Relaxed surfaces of TcHf2Nb9 (P4/mmm)

Miller indices refer to the conventional cell with roughly a = 3.3 Å, c = 20.0 Å. A slab's termination, or an adsorbate's site, needn't be the most stable one. Unless it was free, the lattice is the bulk crystal's, which may come from another functional.

A (001) slab (2 Hf, 9 Nb and 1 Tc atoms), relaxed in r2SCAN with the first 6 atoms held:
12
Lattice="3.3061 0 0 0 3.3061 0 0 0 33.0793" pbc="T T F"
Nb 0 0 12.554
Nb 1.653 1.653 14.106
Nb 0 0 15.746
Nb 1.653 1.653 17.437
Nb 0 0 19.066
Nb 1.653 1.653 20.696
Hf 1.653 1.653 7.586
Tc 0 0 8.975
Hf 1.653 1.653 10.661
Nb 0 0 22.409
Nb 1.653 1.653 24.044
Nb 0 0 25.483

A (110) slab (10 Hf, 45 Nb and 5 Tc atoms), relaxed in r2SCAN:
60
Lattice="4.6755 0 0 0 20.0168 0 0 0 24.351" pbc="T T F"
Tc 0 0 7.614
Hf 2.338 1.528 7.581
Nb 2.338 5.13 7.575
Nb 0 6.711 7.617
Nb 2.338 8.388 7.627
Nb 0 10.008 7.619
Nb 2.338 11.628 7.627
Nb 0 13.306 7.617
Nb 2.338 14.887 7.575
Hf 2.338 18.489 7.581
Nb 0 3.548 7.659
Nb 0 16.469 7.659
Nb 2.338 3.45 9.747
Nb 2.338 16.567 9.747
Tc 2.338 0 9.823
Hf 0 1.572 9.844
Nb 0 5.056 9.846
Nb 0 14.961 9.846
Hf 0 18.444 9.844
Nb 2.338 6.686 9.86
Nb 0 8.38 9.853
Nb 2.338 10.008 9.854
Nb 0 11.637 9.853
Nb 2.338 13.33 9.86
Tc 0 0 12.176
Hf 2.338 1.583 12.176
Nb 0 3.498 12.176
Nb 2.338 5.008 12.176
Nb 0 6.653 12.176
Nb 2.338 8.377 12.176
Nb 0 10.008 12.176
Nb 2.338 11.64 12.176
Nb 0 13.364 12.176
Nb 2.338 15.008 12.176
Nb 0 16.519 12.176
Hf 2.338 18.434 12.176
Tc 2.338 0 14.528
Hf 0 1.572 14.507
Nb 0 5.056 14.505
Nb 2.338 6.686 14.491
Nb 0 8.38 14.498
Nb 2.338 10.008 14.497
Nb 0 11.637 14.498
Nb 2.338 13.33 14.491
Nb 0 14.961 14.505
Hf 0 18.444 14.507
Nb 2.338 3.45 14.604
Nb 2.338 16.567 14.604
Tc 0 0 16.737
Nb 0 3.548 16.692
Nb 0 6.711 16.734
Nb 2.338 8.388 16.724
Nb 0 10.008 16.732
Nb 2.338 11.628 16.724
Nb 0 13.306 16.734
Nb 0 16.469 16.692
Hf 2.338 1.528 16.77
Nb 2.338 5.13 16.776
Nb 2.338 14.887 16.776
Hf 2.338 18.489 16.77

A (106) slab (10 Hf, 45 Nb and 5 Tc atoms), relaxed in r2SCAN:
60
Lattice="3.3061 0 0 0 28.1808 0 0 0 24.6176" pbc="T T F"
Nb 0 11.582 7.589
Hf 1.653 18.707 7.569
Nb 1.653 4.744 7.735
Nb 1.653 9.473 7.673
Nb 0 21.448 7.72
Nb 1.653 23.725 7.717
Nb 1.653 0.163 7.781
Nb 0 2.481 7.778
Nb 0 7.045 7.767
Hf 1.653 14.247 7.761
Tc 0 16.602 7.787
Nb 0 26.033 7.755
Nb 0 9.416 9.865
Tc 0 14.17 9.904
Hf 1.653 16.482 9.913
Nb 0 18.984 9.949
Nb 1.653 21.307 9.88
Nb 0 0.171 10.033
Nb 1.653 2.473 10.034
Nb 0 4.798 10.025
Nb 1.653 7.104 9.974
Hf 1.653 11.883 10
Nb 0 23.653 9.955
Nb 1.653 26.022 9.998
Nb 0 7.117 12.214
Hf 1.653 14.126 12.214
Nb 1.653 18.964 12.227
Nb 0 21.268 12.222
Tc 0 11.891 12.309
Nb 1.653 23.643 12.265
Nb 0 25.981 12.309
Nb 1.653 0.139 12.353
Nb 0 2.514 12.396
Nb 1.653 4.818 12.391
Hf 1.653 9.655 12.403
Nb 0 16.664 12.404
Hf 1.653 11.898 14.618
Nb 1.653 16.677 14.643
Nb 0 18.984 14.592
Nb 1.653 21.309 14.583
Nb 0 23.611 14.585
Nb 1.653 25.94 14.62
Nb 0 0.129 14.663
Nb 1.653 2.475 14.737
Nb 0 4.798 14.668
Hf 1.653 7.3 14.705
Tc 0 9.612 14.714
Nb 0 14.365 14.753
Tc 0 7.179 16.831
Nb 0 21.301 16.84
Nb 1.653 23.619 16.837
Nb 1.653 0.057 16.9
Nb 0 2.333 16.898
Hf 1.653 9.534 16.857
Nb 1.653 14.309 16.945
Nb 0 16.736 16.85
Nb 1.653 19.038 16.883
Nb 0 25.929 16.863
Hf 1.653 5.075 17.048
Nb 0 12.2 17.028
